Relaxed structures: P63/m Nb3S4(10-10) on Fm-3m DyH2(111)

4 cells of Nb3S4(10-10) on 11 of DyH2(111), with [1-210] along [2-31]; the film is strained by +2.2% and −4.1% in the plane and +1.4% along its normal. The learned potential PET-MAD placed the film on the substrate, for up to three pairs of terminations. DFT then relaxed up to 6 Å on each side of the interface, with the rest of the substrate held and the rest of the film rigid, and the same atoms of each slab alone.

The interface (44 Dy, 88 H, 48 Nb and 64 S atoms), relaxed in r2SCAN+rVV10:
244
Lattice="-1.8273 9.4947 0 -12.7907 -3.1649 0 0 0 40.32" pbc="T T F"
H -12.797 -1.051 6.51
H -9.142 -1.051 6.51
H -5.488 -1.051 6.51
H -10.97 2.114 6.51
H -7.315 2.114 6.51
H -3.661 2.114 6.51
H -12.797 5.278 6.51
H -9.142 5.278 6.51
H -5.488 5.278 6.51
H -1.833 5.278 6.51
H -3.661 8.443 6.51
Dy -10.971 -0.003 7.441
Dy -7.316 -0.003 7.441
Dy -3.662 -0.003 7.441
Dy -12.798 3.161 7.441
Dy -9.144 3.161 7.441
Dy -5.489 3.161 7.441
Dy -1.835 3.161 7.441
Dy -10.971 6.326 7.441
Dy -7.316 6.326 7.441
Dy -3.662 6.326 7.441
Dy -1.835 9.491 7.441
H -10.975 -2.113 8.121
H -12.802 1.052 8.121
H -9.148 1.052 8.121
H -5.493 1.052 8.121
H -1.839 1.052 8.121
H -10.975 4.217 8.121
H -7.321 4.217 8.121
H -3.666 4.217 8.121
H -9.148 7.382 8.121
H -5.493 7.382 8.121
H -1.839 7.382 8.121
H -10.972 -0.001 9.63
H -7.317 -0.001 9.63
H -3.663 -0.001 9.63
H -0.009 -0.001 9.63
H -12.799 3.164 9.63
H -9.145 3.164 9.63
H -5.49 3.164 9.63
H -1.836 3.164 9.63
H -10.972 6.329 9.63
H -7.317 6.329 9.63
H -3.663 6.329 9.63
Dy -10.97 -2.113 10.409
Dy -12.798 1.051 10.409
Dy -9.143 1.051 10.409
Dy -5.489 1.051 10.409
Dy -1.834 1.051 10.409
Dy -10.97 4.216 10.409
Dy -7.316 4.216 10.409
Dy -3.661 4.216 10.409
Dy -9.143 7.381 10.409
Dy -5.489 7.381 10.409
Dy -1.834 7.381 10.409
H -12.799 -1.056 11.157
H -9.144 -1.056 11.157
H -5.49 -1.056 11.157
H -10.972 2.109 11.157
H -7.317 2.109 11.157
H -3.663 2.109 11.157
H -12.799 5.274 11.157
H -9.144 5.274 11.157
H -5.49 5.274 11.157
H -1.835 5.274 11.157
H -3.662 8.439 11.157
H -9.133 1.077 12.634
H -10.974 4.225 12.631
H -7.349 4.239 12.624
H -1.809 7.357 12.646
H -10.975 -2.124 12.675
H -12.793 1.039 12.659
H -1.833 1.013 12.678
H -5.494 1.06 12.665
H -3.67 4.19 12.677
H -5.469 7.348 12.666
H -9.15 7.389 12.653
Dy -5.479 -1.059 13.304
Dy -9.151 -1.034 13.331
Dy -12.818 -1.069 13.357
Dy -10.949 2.117 13.357
Dy -3.662 2.074 13.361
Dy -7.331 2.167 13.364
Dy -12.783 5.248 13.402
Dy -5.517 5.216 13.372
Dy -9.177 5.272 13.408
Dy -1.828 5.254 13.362
Dy -3.611 8.389 13.373
H -7.29 0.018 14.062
H -12.795 3.124 14.126
H -9.146 3.168 14.141
H -7.313 6.349 14.11
H -11.002 -0.01 14.161
H -3.634 -0.042 14.218
H -5.459 3.115 14.23
H -1.855 3.126 14.234
H -3.674 6.259 14.191
H -10.995 6.388 14.224
H -12.781 -3.162 14.261
H -12.875 -1.092 15.588
H -5.488 -1.059 15.565
H -9.243 -1.004 15.555
H -3.671 2.036 15.616
H -10.924 2.128 15.607
H -1.777 5.224 15.617
H -9.189 5.341 15.648
H -3.52 8.363 15.608
H -7.341 2.212 15.661
H -12.789 5.242 15.679
H -5.499 5.156 15.658
H -5.358 7.271 16.026
H -11.028 -2.065 16.25
Dy -7.445 0.03 16.234
H -5.479 0.995 16.202
Dy -12.693 3.117 16.307
H -3.679 4.144 16.343
Dy -7.258 6.366 16.296
Dy -11.097 0.04 16.428
H -1.849 0.937 16.367
Dy -9.141 3.251 16.357
Dy -3.517 6.267 16.425
H -9.159 7.446 16.361
Dy -3.639 -0.189 16.48
H -12.913 1.027 16.533
Dy -5.481 3.119 16.548
Dy -11.013 6.439 16.534
H -9.225 1.146 16.646
Dy -1.914 3.041 16.553
Dy -1.817 9.439 16.575
H -1.598 7.11 17.245
H -10.929 4.283 17.264
H -7.542 4.525 17.35
S -13.053 -1.123 18.465
S -3.603 1.481 18.522
S -9.774 -0.523 18.619
S -3.46 8.254 18.592
S -6.709 0.499 18.698
S -12.869 5.867 18.744
S -6.592 7.482 18.733
S -2.59 4.746 18.861
S -9.673 6.543 18.883
S -12.158 2.236 18.953
S -8.938 2.947 19.102
S -5.71 3.774 19.167
Nb -10.944 4.35 19.326
Nb -7.718 5.087 19.347
Nb -4.684 5.956 19.346
Nb -1.367 6.839 19.256
Nb -11.648 -0.123 20.211
Nb -2.071 2.33 20.206
Nb -3.29 -0.357 20.332
Nb -8.491 0.624 20.335
Nb -5.274 1.498 20.331
Nb -12.857 -2.738 20.35
Nb -9.641 -2.039 20.5
Nb -6.46 -1.204 20.49
Nb -12.367 3.053 21.369
Nb -9.154 3.828 21.438
Nb -2.753 5.473 21.351
Nb -5.95 4.663 21.468
S -4.761 6.84 21.622
S -1.565 7.617 21.566
S -13.543 0.752 21.71
S -11.164 5.168 21.652
S -7.976 5.983 21.652
S -10.379 1.507 21.759
S -7.151 2.307 21.796
S -3.908 3.145 21.764
S -1.831 0.69 22.013
S -11.456 -1.715 22.086
S -4.984 -0.146 22.127
S -8.22 -0.971 22.192
Nb -11.795 0.444 23.607
Nb -8.597 1.235 23.607
Nb -5.399 2.026 23.607
Nb -2.201 2.818 23.607
S -12.332 2.843 24.039
S -9.134 3.634 24.039
S -5.936 4.425 24.039
S -2.739 5.216 24.039
S -13.137 -1.003 25.058
S -9.939 -0.212 25.058
S -6.742 0.579 25.058
S -3.544 1.371 25.058
Nb -10.477 2.186 25.49
Nb -7.279 2.978 25.49
Nb -4.081 3.769 25.49
Nb -0.884 4.56 25.49
S -14.047 3.54 26.969
S -10.849 4.331 26.969
S -7.651 5.122 26.969
S -4.454 5.914 26.969
S -11.934 1.12 27.345
S -8.736 1.912 27.345
S -5.539 2.703 27.345
S -2.341 3.494 27.345
S -11.137 -2.536 27.481
S -7.939 -1.744 27.481
S -4.742 -0.953 27.481
S -1.544 -0.162 27.481
Nb -13.151 -1.186 27.688
Nb -9.953 -0.395 27.688
Nb -6.755 0.396 27.688
Nb -3.558 1.188 27.688
Nb -12.609 4.63 28.633
Nb -9.411 5.421 28.633
Nb -6.213 6.212 28.633
Nb -3.016 7.003 28.633
Nb -13.763 1.99 28.889
Nb -10.566 2.781 28.889
Nb -7.368 3.572 28.889
Nb -4.17 4.364 28.889
Nb -11.404 -1.691 29.811
Nb -8.206 -0.899 29.811
Nb -5.008 -0.108 29.811
Nb -1.81 0.683 29.811
S -10.222 0.455 30.013
S -7.024 1.246 30.013
S -3.826 2.037 30.013
S -0.629 2.828 30.013
S -14.445 5.487 30.167
S -11.248 6.278 30.167
S -8.05 7.069 30.167
S -4.852 7.861 30.167
S -12.324 3.076 30.561
S -9.126 3.868 30.561
S -5.928 4.659 30.561
S -2.731 5.45 30.561
Nb -12.704 5.227 32.05
Nb -9.506 6.018 32.05
Nb -6.309 6.809 32.05
Nb -3.111 7.6 32.05
S -11.45 -1.831 32.441
S -8.252 -1.04 32.441
S -5.054 -0.248 32.441
S -1.857 0.543 32.441
S -14.043 3.795 33.554
S -10.846 4.586 33.554
S -7.648 5.377 33.554
S -4.45 6.169 33.554
Nb -11.389 6.862 33.772
Nb -8.192 7.653 33.772
Nb -4.994 8.444 33.772
Nb -1.796 9.236 33.772

The strained slab of P63/m Nb3S4(10-10) alone (48 Nb and 64 S atoms), relaxed in r2SCAN+rVV10:
112
Lattice="-1.8273 9.4947 0 -12.7907 -3.1649 0 0 0 28.8" pbc="T T F"
S -13.17 -1.149 6.805
S -9.972 -0.358 6.805
S -6.775 0.434 6.805
S -3.577 1.225 6.805
S -12.901 5.845 7.013
S -9.703 6.637 7.013
S -6.505 7.428 7.013
S -3.308 8.219 7.013
S -12.121 2.376 7.284
S -8.924 3.167 7.284
S -5.726 3.958 7.284
S -2.528 4.749 7.284
Nb -10.935 4.502 7.682
Nb -7.737 5.293 7.682
Nb -4.54 6.084 7.682
Nb -1.342 6.875 7.682
Nb -11.73 -0.003 8.46
Nb -8.533 0.788 8.46
Nb -5.335 1.579 8.46
Nb -2.137 2.37 8.46
Nb -9.675 -1.999 8.589
Nb -6.478 -1.208 8.589
Nb -3.28 -0.416 8.589
Nb -0.083 0.375 8.589
Nb -12.348 3.089 9.705
Nb -9.15 3.88 9.705
Nb -5.952 4.671 9.705
Nb -2.755 5.462 9.705
S -10.367 1.565 9.991
S -7.169 2.356 9.991
S -3.971 3.148 9.991
S -0.773 3.939 9.991
S -11.173 5.251 9.985
S -7.975 6.042 9.985
S -4.777 6.833 9.985
S -1.58 7.625 9.985
S -11.446 -1.641 10.271
S -8.248 -0.85 10.271
S -5.051 -0.059 10.271
S -1.853 0.732 10.271
Nb -11.805 0.422 11.845
Nb -8.607 1.213 11.845
Nb -5.41 2.004 11.845
Nb -2.212 2.795 11.845
S -12.342 2.82 12.278
S -9.144 3.612 12.278
S -5.947 4.403 12.278
S -2.749 5.194 12.278
S -13.147 -1.025 13.297
S -9.95 -0.234 13.297
S -6.752 0.557 13.297
S -3.554 1.348 13.297
Nb -10.487 2.164 13.729
Nb -7.29 2.955 13.729
Nb -4.092 3.747 13.729
Nb -0.894 4.538 13.729
S -14.057 3.518 15.207
S -10.86 4.309 15.207
S -7.662 5.1 15.207
S -4.464 5.891 15.207
S -11.944 1.098 15.584
S -8.747 1.889 15.584
S -5.549 2.681 15.584
S -2.351 3.472 15.584
S -11.148 -2.558 15.72
S -7.95 -1.767 15.72
S -4.752 -0.975 15.72
S -1.554 -0.184 15.72
Nb -13.161 -1.208 15.927
Nb -9.964 -0.417 15.927
Nb -6.766 0.374 15.927
Nb -3.568 1.165 15.927
Nb -12.619 4.607 16.872
Nb -9.422 5.399 16.872
Nb -6.224 6.19 16.872
Nb -3.026 6.981 16.872
Nb -13.774 1.968 17.128
Nb -10.576 2.759 17.128
Nb -7.378 3.55 17.128
Nb -4.181 4.341 17.128
Nb -11.414 -1.713 18.05
Nb -8.216 -0.922 18.05
Nb -5.019 -0.13 18.05
Nb -1.821 0.661 18.05
S -10.232 0.433 18.252
S -7.034 1.224 18.252
S -3.837 2.015 18.252
S -0.639 2.806 18.252
S -11.258 6.256 18.406
S -8.06 7.047 18.406
S -4.863 7.838 18.406
S -1.665 8.63 18.406
S -12.334 3.054 18.799
S -9.137 3.845 18.799
S -5.939 4.637 18.799
S -2.741 5.428 18.799
Nb -12.714 5.204 20.289
Nb -9.517 5.996 20.289
Nb -6.319 6.787 20.289
Nb -3.121 7.578 20.289
S -11.46 -1.853 20.679
S -8.263 -1.062 20.679
S -5.065 -0.271 20.679
S -1.867 0.521 20.679
S -14.054 3.773 21.793
S -10.856 4.564 21.793
S -7.658 5.355 21.793
S -4.461 6.146 21.793
Nb -11.4 6.84 22.011
Nb -8.202 7.631 22.011
Nb -5.005 8.422 22.011
Nb -1.807 9.213 22.011

The interface (44 Dy, 88 H, 48 Nb and 64 S atoms), relaxed in r2SCAN+rVV10:
244
Lattice="-1.8273 9.4947 0 -12.7907 -3.1649 0 0 0 40.96" pbc="T T F"
H -12.797 -1.051 6.721
H -9.142 -1.051 6.721
H -5.488 -1.051 6.721
H -10.97 2.114 6.721
H -7.315 2.114 6.721
H -3.661 2.114 6.721
H -12.797 5.278 6.721
H -9.142 5.278 6.721
H -5.488 5.278 6.721
H -1.833 5.278 6.721
H -3.661 8.443 6.721
Dy -10.971 -0.003 7.652
Dy -7.316 -0.003 7.652
Dy -3.662 -0.003 7.652
Dy -12.798 3.161 7.652
Dy -9.144 3.161 7.652
Dy -5.489 3.161 7.652
Dy -1.835 3.161 7.652
Dy -10.971 6.326 7.652
Dy -7.316 6.326 7.652
Dy -3.662 6.326 7.652
Dy -1.835 9.491 7.652
H -10.975 -2.113 8.332
H -12.802 1.052 8.332
H -9.148 1.052 8.332
H -5.493 1.052 8.332
H -1.839 1.052 8.332
H -10.975 4.217 8.332
H -7.321 4.217 8.332
H -3.666 4.217 8.332
H -9.148 7.382 8.332
H -5.493 7.382 8.332
H -1.839 7.382 8.332
H -10.972 -0.001 9.841
H -7.317 -0.001 9.841
H -3.663 -0.001 9.841
H -0.009 -0.001 9.841
H -12.799 3.164 9.841
H -9.145 3.164 9.841
H -5.49 3.164 9.841
H -1.836 3.164 9.841
H -10.972 6.329 9.841
H -7.317 6.329 9.841
H -3.663 6.329 9.841
Dy -10.97 -2.113 10.62
Dy -12.798 1.051 10.62
Dy -9.143 1.051 10.62
Dy -5.489 1.051 10.62
Dy -1.834 1.051 10.62
Dy -10.97 4.216 10.62
Dy -7.316 4.216 10.62
Dy -3.661 4.216 10.62
Dy -9.143 7.381 10.62
Dy -5.489 7.381 10.62
Dy -1.834 7.381 10.62
H -12.799 -1.056 11.367
H -9.144 -1.056 11.367
H -5.49 -1.056 11.367
H -10.972 2.109 11.367
H -7.317 2.109 11.367
H -3.663 2.109 11.367
H -12.799 5.274 11.367
H -9.144 5.274 11.367
H -5.49 5.274 11.367
H -1.835 5.274 11.367
H -3.662 8.439 11.367
H -10.959 -2.113 12.833
H -1.821 1.045 12.849
H -10.983 4.19 12.842
H -9.143 7.382 12.815
H -5.492 7.373 12.833
H -1.836 7.352 12.849
H -12.77 1.052 12.861
H -9.14 1.071 12.865
H -5.485 1.059 12.854
H -7.304 4.196 12.863
H -3.631 4.189 12.868
Dy -9.16 5.25 13.54
Dy -12.772 -1.068 13.613
Dy -9.129 -1.045 13.592
Dy -5.495 -1.049 13.61
Dy -7.324 2.094 13.638
Dy -3.647 2.072 13.624
Dy -12.817 5.248 13.579
Dy -5.46 5.261 13.555
Dy -1.807 5.252 13.619
Dy -3.664 8.419 13.597
Dy -10.97 2.12 13.666
H -10.972 6.306 14.176
H -7.315 6.29 14.198
H -1.835 9.461 14.304
H -10.949 0.022 14.408
H -7.313 0.014 14.403
H -3.653 -0.033 14.371
H -5.482 3.168 14.427
H -1.823 3.161 14.426
H -3.647 6.285 14.387
H -12.805 3.153 14.457
H -9.13 3.173 14.458
H -9.212 5.213 15.74
H -5.442 -1.059 15.828
H -9.084 -0.97 15.841
H -12.8 5.221 15.751
H -5.492 5.186 15.775
H -3.613 8.375 15.787
H -12.713 -1.057 15.878
H -3.62 2.038 15.908
H -7.363 2.074 15.948
H -1.827 5.241 15.868
H -10.999 2.148 15.965
Dy -10.928 6.388 16.331
Dy -7.349 6.251 16.363
Dy -14.537 6.319 16.467
Dy -3.545 -0.065 16.551
Dy -10.902 0.016 16.568
Dy -7.232 -0.013 16.575
Dy -1.754 3.141 16.608
Dy -3.715 6.164 16.629
Dy -5.48 3.11 16.657
H -7.324 4.154 16.703
Dy -12.894 3.119 16.8
Dy -9.244 3.284 16.853
H -3.612 4.058 16.882
H -5.561 7.281 17.105
H -2.005 7.477 17.164
H -12.728 0.916 17.297
H -11.235 4.562 17.297
H -9.139 7.322 17.315
H -9.089 1.015 17.411
H -5.402 1 17.446
H -1.721 1.017 17.429
H -10.824 -2.289 17.552
Nb -12.067 5.338 18.926
S -5.231 4.774 18.972
S -1.969 5.392 18.989
Nb -8.948 6.207 18.977
Nb -5.803 7.222 18.988
Nb -2.528 7.856 18.969
S -11.468 2.891 19.218
S -8.308 3.832 19.296
S -13.933 6.115 20.313
S -10.794 6.852 20.337
S -7.661 7.759 20.369
S -4.377 8.57 20.364
Nb -13.376 3.639 20.61
Nb -3.808 6.08 20.566
Nb -10.213 4.422 20.724
Nb -6.98 5.336 20.663
S -13.022 1.526 22.175
S -9.812 2.308 22.199
S -6.604 3.139 22.178
S -3.428 3.926 22.158
S -5.515 6.337 22.544
S -2.341 7.094 22.527
S -11.962 4.704 22.568
S -8.732 5.519 22.572
S -10.908 -1.111 22.732
S -7.719 -0.325 22.735
S -4.512 0.478 22.736
S -1.306 1.275 22.733
Nb -13.92 6.247 22.96
Nb -10.73 7.024 22.952
Nb -7.525 7.834 22.963
Nb -4.317 8.633 22.966
Nb -11.264 1.227 23.862
Nb -8.046 2.03 23.858
Nb -4.854 2.825 23.853
Nb -1.671 3.607 23.852
Nb -13.307 3.08 24.107
Nb -10.103 3.872 24.114
Nb -6.894 4.675 24.113
Nb -3.706 5.463 24.103
Nb -10.645 -1.941 25.067
Nb -7.448 -1.15 25.067
Nb -4.25 -0.358 25.067
Nb -1.052 0.433 25.067
S -13.657 5.414 25.274
S -10.459 6.205 25.274
S -7.261 6.996 25.274
S -4.063 7.788 25.274
S -12.626 -0.423 25.409
S -9.429 0.369 25.409
S -6.231 1.16 25.409
S -3.033 1.951 25.409
S -11.54 2.787 25.783
S -8.343 3.578 25.783
S -5.145 4.369 25.783
S -1.947 5.161 25.783
Nb -11.167 0.641 27.265
Nb -7.969 1.432 27.265
Nb -4.772 2.223 27.265
Nb -1.574 3.015 27.265
S -10.63 -1.758 27.697
S -7.432 -0.966 27.697
S -4.235 -0.175 27.697
S -1.037 0.616 27.697
S -13.022 1.297 28.716
S -9.825 2.088 28.716
S -6.627 2.879 28.716
S -3.429 3.671 28.716
Nb -12.485 -1.101 29.148
Nb -9.287 -0.31 29.148
Nb -6.089 0.481 29.148
Nb -2.892 1.272 29.148
S -13.958 6.309 30.713
S -10.761 7.1 30.713
S -7.563 7.891 30.713
S -4.365 8.683 30.713
S -11.042 0.037 31.001
S -7.845 0.828 31.001
S -4.647 1.62 31.001
S -1.449 2.411 31.001
S -11.854 3.747 31.028
S -8.656 4.538 31.028
S -5.458 5.329 31.028
S -2.261 6.121 31.028
Nb -13.026 1.571 31.262
Nb -9.828 2.362 31.262
Nb -6.631 3.153 31.262
Nb -3.433 3.945 31.262
Nb -12.201 6.025 32.403
Nb -9.003 6.816 32.403
Nb -5.805 7.608 32.403
Nb -2.608 8.399 32.403
Nb -12.416 -1.569 32.561
Nb -9.218 -0.778 32.561
Nb -6.02 0.014 32.561
Nb -2.823 0.805 32.561
Nb -11.613 2.97 33.286
Nb -8.416 3.761 33.286
Nb -5.218 4.553 33.286
Nb -2.02 5.344 33.286
S -12.805 0.855 33.678
S -9.607 1.646 33.678
S -6.409 2.437 33.678
S -3.212 3.229 33.678
S -13.585 4.33 33.955
S -10.388 5.121 33.955
S -7.19 5.912 33.955
S -3.992 6.703 33.955
S -10.662 -1.829 34.206
S -7.465 -1.038 34.206
S -4.267 -0.246 34.206
S -1.069 0.545 34.206

The strained slab of P63/m Nb3S4(10-10) alone (48 Nb and 64 S atoms), relaxed in r2SCAN+rVV10:
112
Lattice="-1.8273 9.4947 0 -12.7907 -3.1649 0 0 0 28.8" pbc="T T F"
Nb -12.059 5.286 6.756
Nb -8.862 6.078 6.756
Nb -5.664 6.869 6.756
Nb -2.466 7.66 6.756
S -11.518 2.99 6.971
S -8.321 3.781 6.971
S -5.123 4.573 6.971
S -1.925 5.364 6.971
S -13.942 6.077 8.067
S -10.744 6.869 8.067
S -7.546 7.66 8.067
S -4.349 8.451 8.067
Nb -13.378 3.643 8.456
Nb -10.181 4.434 8.456
Nb -6.983 5.225 8.456
Nb -3.785 6.016 8.456
S -12.995 1.514 10.006
S -9.797 2.305 10.006
S -6.6 3.096 10.006
S -3.402 3.887 10.006
S -11.913 4.703 10.378
S -8.715 5.494 10.378
S -5.517 6.286 10.378
S -2.32 7.077 10.378
S -10.885 -1.141 10.534
S -7.687 -0.349 10.534
S -4.489 0.442 10.534
S -1.292 1.233 10.534
Nb -13.895 6.21 10.754
Nb -10.697 7.001 10.754
Nb -7.499 7.792 10.754
Nb -4.302 8.584 10.754
Nb -11.235 1.196 11.676
Nb -8.037 1.987 11.676
Nb -4.84 2.779 11.676
Nb -1.642 3.57 11.676
Nb -13.28 3.064 11.926
Nb -10.082 3.856 11.926
Nb -6.884 4.647 11.926
Nb -3.687 5.438 11.926
Nb -10.624 -1.97 12.873
Nb -7.426 -1.179 12.873
Nb -4.229 -0.387 12.873
Nb -1.031 0.404 12.873
S -13.635 5.385 13.08
S -10.437 6.176 13.08
S -7.24 6.967 13.08
S -4.042 7.759 13.08
S -12.605 -0.451 13.215
S -9.407 0.34 13.215
S -6.21 1.131 13.215
S -3.012 1.922 13.215
S -11.519 2.758 13.589
S -8.321 3.549 13.589
S -5.123 4.341 13.589
S -1.926 5.132 13.589
Nb -11.146 0.612 15.071
Nb -7.948 1.403 15.071
Nb -4.75 2.195 15.071
Nb -1.553 2.986 15.071
S -10.609 -1.787 15.503
S -7.411 -0.995 15.503
S -4.213 -0.204 15.503
S -1.016 0.587 15.503
S -13.001 1.268 16.522
S -9.803 2.059 16.522
S -6.606 2.85 16.522
S -3.408 3.642 16.522
Nb -12.463 -1.13 16.954
Nb -9.266 -0.339 16.954
Nb -6.068 0.452 16.954
Nb -2.87 1.243 16.954
S -13.937 6.28 18.519
S -10.739 7.071 18.519
S -7.541 7.863 18.519
S -4.344 8.654 18.519
S -11.021 0.008 18.807
S -7.823 0.8 18.807
S -4.625 1.591 18.807
S -1.428 2.382 18.807
S -11.832 3.718 18.834
S -8.634 4.509 18.834
S -5.437 5.3 18.834
S -2.239 6.092 18.834
Nb -13.004 1.542 19.069
Nb -9.807 2.333 19.069
Nb -6.609 3.124 19.069
Nb -3.411 3.916 19.069
Nb -12.179 5.996 20.209
Nb -8.981 6.788 20.209
Nb -5.784 7.579 20.209
Nb -2.586 8.37 20.209
Nb -12.394 -1.598 20.367
Nb -9.196 -0.807 20.367
Nb -5.999 -0.015 20.367
Nb -2.801 0.776 20.367
Nb -11.592 2.941 21.092
Nb -8.394 3.733 21.092
Nb -5.196 4.524 21.092
Nb -1.999 5.315 21.092
S -12.783 0.826 21.484
S -9.585 1.617 21.484
S -6.388 2.409 21.484
S -3.19 3.2 21.484
S -13.564 4.301 21.761
S -10.366 5.092 21.761
S -7.169 5.883 21.761
S -3.971 6.674 21.761
S -10.641 -1.858 22.012
S -7.443 -1.066 22.012
S -4.246 -0.275 22.012
S -1.048 0.516 22.012
